Relaxed crystal structures

Hf3B6H (R3), no spin, relaxed in r2SCAN:
{"group": "R3", "cell": {"a": 5.476, "c": 10.566}, "sites": [["Hf", "9b", 0.3401, 0.0003, 0], ["B", "3a", 0, 0, 0.1716], ["B", "3a", 0, 0, 0.5005], ["B", "3a", 0, 0, 0.8287], ["B", "9b", 0.6631, 0.0015, 0.1703], ["H", "3a", 0, 0, 0.0373]]}

Ta2MoB6 (P6/mmm), relaxed in r2SCAN:
{"group": "P6/mmm", "cell": {"a": 5.299, "c": 3.335}, "sites": [["Mo", "1a", 0, 0, 0], ["Ta", "2c", "1/3", "2/3", 0], ["B", "6k", 0.3324, 0, 0.5]]}

ScW2B6 (P6/mmm), relaxed in r2SCAN:
{"group": "P6/mmm", "cell": {"a": 5.309, "c": 3.285}, "sites": [["Sc", "1a", 0, 0, 0], ["W", "2c", "1/3", "2/3", 0], ["B", "6k", 0.3344, 0, 0.5]]}
